Relaxed structures: Fm-3m SrCl2(111) on I41/amd Mg2NF(100)

4 cells of SrCl2(111) on 2 of Mg2NF(100), with [1-21] along [010]; the film is strained by +1.4% and −2.5% in the plane and +0.9% along its normal. The learned potential PET-MAD placed the film on the substrate, for up to three pairs of terminations. DFT then relaxed up to 6 Å on each side of the interface, with the rest of the substrate held and the rest of the film rigid, and the same atoms of each slab alone.

The interface (40 Cl, 36 F, 72 Mg, 36 N and 20 Sr atoms), relaxed in r2SCAN+rVV10:
204
Lattice="8.3123 0 0 0 9.9865 0 0 0 51.2" pbc="T T F"
Mg 4.152 2.887 6.733
Mg 8.309 2.887 6.733
Mg 2.074 4.595 6.735
Mg 6.23 4.595 6.735
F 2.077 7.616 6.673
F 6.233 7.616 6.673
F 4.151 9.858 6.672
F 8.307 9.858 6.672
N 2.075 2.478 6.822
N 6.231 2.478 6.822
N 4.152 5.004 6.821
N 8.308 5.004 6.821
Mg 4.149 7.041 6.849
Mg 8.305 7.041 6.849
Mg 2.077 0.443 6.85
Mg 6.233 0.443 6.85
N 2.075 0.006 8.88
N 6.231 0.006 8.88
Mg 2.076 2.165 8.908
Mg 6.232 2.165 8.908
F 4.154 2.517 8.929
F 8.31 2.517 8.929
F 2.076 4.97 8.928
F 6.232 4.97 8.928
Mg 4.154 5.32 8.907
Mg 8.31 5.32 8.907
N 4.154 7.48 8.88
N 8.31 7.48 8.88
Mg 2.076 7.857 8.851
Mg 6.232 7.857 8.851
Mg 4.154 9.614 8.854
Mg 8.31 9.614 8.854
Mg 2.077 0.367 10.972
Mg 6.233 0.367 10.972
N 2.077 2.494 10.992
N 6.234 2.494 10.992
Mg 4.155 2.865 10.985
Mg 8.311 2.865 10.985
Mg 2.077 4.623 10.985
Mg 6.233 4.623 10.985
N 4.155 4.994 10.992
N 8.311 4.994 10.992
Mg 4.155 7.12 10.972
Mg 8.311 7.12 10.972
F 2.077 7.51 10.963
F 6.233 7.51 10.963
F 0 9.967 10.962
F 4.156 9.967 10.962
N 2.078 0 13.059
N 6.234 0 13.059
Mg 2.078 2.128 13.059
Mg 6.234 2.128 13.059
F 0 2.497 13.059
F 4.156 2.497 13.059
F 2.078 4.993 13.059
F 6.234 4.993 13.059
Mg 0 5.362 13.059
Mg 4.156 5.362 13.059
N 0 7.49 13.059
N 4.156 7.49 13.059
Mg 2.078 7.859 13.059
Mg 6.234 7.859 13.059
Mg 0 9.618 13.059
Mg 4.156 9.618 13.059
F 0 0 15.137
F 4.156 0 15.137
Mg 2.078 0.369 15.137
Mg 6.234 0.369 15.137
N 2.078 2.497 15.137
N 6.234 2.497 15.137
Mg 0 2.865 15.137
Mg 4.156 2.865 15.137
Mg 2.078 4.625 15.137
Mg 6.234 4.625 15.137
N 0 4.993 15.137
N 4.156 4.993 15.137
Mg 0 7.121 15.137
Mg 4.156 7.121 15.137
F 2.078 7.49 15.137
F 6.234 7.49 15.137
N 2.078 0 17.215
N 6.234 0 17.215
Mg 2.078 2.128 17.215
Mg 6.234 2.128 17.215
F 0 2.497 17.215
F 4.156 2.497 17.215
F 2.078 4.993 17.215
F 6.234 4.993 17.215
Mg 0 5.362 17.215
Mg 4.156 5.362 17.215
N 0 7.49 17.215
N 4.156 7.49 17.215
Mg 2.078 7.859 17.215
Mg 6.234 7.859 17.215
Mg 0 9.618 17.215
Mg 4.156 9.618 17.215
F 4.162 0.013 19.32
Mg 2.054 0.36 19.299
Mg 6.249 0.36 19.32
N 2.066 2.501 19.285
N 6.248 2.49 19.299
Mg 4.16 2.847 19.294
Mg 8.309 2.893 19.286
Mg 2.069 4.639 19.298
Mg 6.239 4.622 19.299
N 4.158 4.988 19.291
N 8.305 5.011 19.298
Mg 4.172 7.135 19.292
Mg 8.303 7.125 19.321
F 2.067 7.492 19.317
F 6.253 7.541 19.315
F 8.297 9.898 19.314
Mg 2.037 2.167 21.343
F 4.178 2.46 21.339
Mg 4.174 5.337 21.337
N 4.177 7.493 21.343
N 2.041 0.007 21.365
N 6.252 0.018 21.444
Mg 6.286 2.166 21.402
F 8.305 2.732 21.407
F 6.274 4.944 21.417
F 2.007 4.987 21.398
Mg 8.281 5.309 21.426
Mg 2.084 7.848 21.4
Mg 4.151 9.636 21.402
N 8.308 7.447 21.459
Mg 6.24 7.862 21.454
Mg 8.304 9.584 21.462
Mg 4.167 7.043 23.342
Mg 2.072 0.448 23.388
N 2.097 2.494 23.398
Mg 4.152 2.892 23.363
N 4.13 5.003 23.38
F 2.188 7.554 23.448
Mg 6.159 0.439 23.527
N 6.228 2.5 23.502
Mg 2.099 4.606 23.497
Mg 0.065 7.119 23.535
F 4.049 9.894 23.465
F 6.178 7.554 23.6
Mg 0.011 2.872 23.66
Mg 6.181 4.618 23.668
F 0.053 9.859 23.665
N 0.003 5.041 23.779
Cl 5.468 9.838 26.015
Cl 1.06 7.768 26.069
Cl 5.38 5.111 26.34
Cl 1.025 2.418 26.402
Sr 8.202 5.096 26.676
Sr 3.898 2.597 27.234
Sr 8.034 0.049 27.431
Sr 3.983 7.526 27.401
Cl 2.495 5.11 28.128
Cl 2.656 0.022 28.245
Cl 6.564 2.439 28.289
Cl 6.745 7.545 28.324
Cl 3.776 2.581 30.235
Cl 8.009 5.005 30.226
Cl 8.027 0.051 30.332
Cl 3.829 7.516 30.297
Sr 2.459 0.045 31.284
Sr 6.615 2.541 31.284
Sr 2.459 5.038 31.284
Sr 6.615 7.535 31.284
Cl 5.247 0.044 32.309
Cl 1.091 2.541 32.309
Cl 5.247 5.037 32.309
Cl 1.091 7.534 32.309
Cl 2.44 0.044 34.316
Cl 6.596 2.541 34.316
Cl 2.44 5.037 34.316
Cl 6.596 7.534 34.316
Sr 5.229 0.045 35.34
Sr 1.073 2.541 35.34
Sr 5.229 5.038 35.34
Sr 1.073 7.535 35.34
Cl 8.018 0.044 36.365
Cl 3.861 2.541 36.365
Cl 8.018 5.037 36.365
Cl 3.861 7.534 36.365
Cl 5.211 0.044 38.372
Cl 1.055 2.541 38.372
Cl 5.211 5.037 38.372
Cl 1.055 7.534 38.372
Sr 8 0.045 39.396
Sr 3.844 2.541 39.396
Sr 8 5.038 39.396
Sr 3.844 7.535 39.396
Cl 2.467 0.043 40.414
Cl 6.623 2.54 40.414
Cl 2.467 5.036 40.414
Cl 6.623 7.533 40.414
Cl 7.93 0.049 42.407
Cl 3.774 2.546 42.407
Cl 7.93 5.042 42.407
Cl 3.774 7.539 42.407
Sr 2.402 0.045 43.424
Sr 6.559 2.541 43.424
Sr 2.402 5.038 43.424
Sr 6.559 7.535 43.424
Cl 5.175 0.049 44.549
Cl 1.019 2.546 44.549
Cl 5.175 5.042 44.549
Cl 1.019 7.539 44.549

The strained slab of Fm-3m SrCl2(111) alone (40 Cl and 20 Sr atoms), relaxed in r2SCAN+rVV10:
60
Lattice="8.3123 0 0 0 9.9865 0 0 0 32" pbc="T T F"
Cl 5.275 0.059 6.794
Cl 1.122 2.558 6.796
Cl 5.279 5.056 6.803
Cl 1.119 7.55 6.801
Sr 8.036 0.061 7.917
Sr 3.884 2.558 7.918
Sr 8.041 5.05 7.917
Sr 3.887 7.552 7.916
Cl 2.518 0.059 8.932
Cl 6.672 2.557 8.935
Cl 2.522 5.051 8.937
Cl 6.676 7.549 8.938
Cl 7.981 0.06 10.925
Cl 3.824 2.554 10.925
Cl 7.982 5.05 10.923
Cl 3.823 7.551 10.925
Sr 2.448 0.059 11.942
Sr 6.605 2.556 11.942
Sr 2.448 5.052 11.942
Sr 6.605 7.549 11.942
Cl 5.237 0.059 12.967
Cl 1.081 2.555 12.967
Cl 5.237 5.052 12.967
Cl 1.081 7.548 12.967
Cl 2.43 0.059 14.974
Cl 6.586 2.555 14.974
Cl 2.43 5.052 14.974
Cl 6.586 7.549 14.974
Sr 5.219 0.059 15.998
Sr 1.063 2.556 15.998
Sr 5.219 5.052 15.998
Sr 1.063 7.549 15.998
Cl 8.008 0.059 17.023
Cl 3.851 2.555 17.023
Cl 8.008 5.052 17.023
Cl 3.851 7.548 17.023
Cl 5.201 0.059 19.029
Cl 1.044 2.555 19.029
Cl 5.201 5.052 19.029
Cl 1.044 7.549 19.029
Sr 7.99 0.059 20.054
Sr 3.834 2.556 20.054
Sr 7.99 5.052 20.054
Sr 3.834 7.549 20.054
Cl 2.457 0.057 21.072
Cl 6.613 2.554 21.072
Cl 2.457 5.051 21.072
Cl 6.613 7.547 21.072
Cl 7.92 0.064 23.065
Cl 3.764 2.56 23.065
Cl 7.92 5.057 23.065
Cl 3.764 7.553 23.065
Sr 2.392 0.059 24.082
Sr 6.548 2.556 24.082
Sr 2.392 5.053 24.082
Sr 6.548 7.549 24.082
Cl 5.165 0.064 25.206
Cl 1.009 2.56 25.206
Cl 5.165 5.057 25.206
Cl 1.009 7.554 25.206
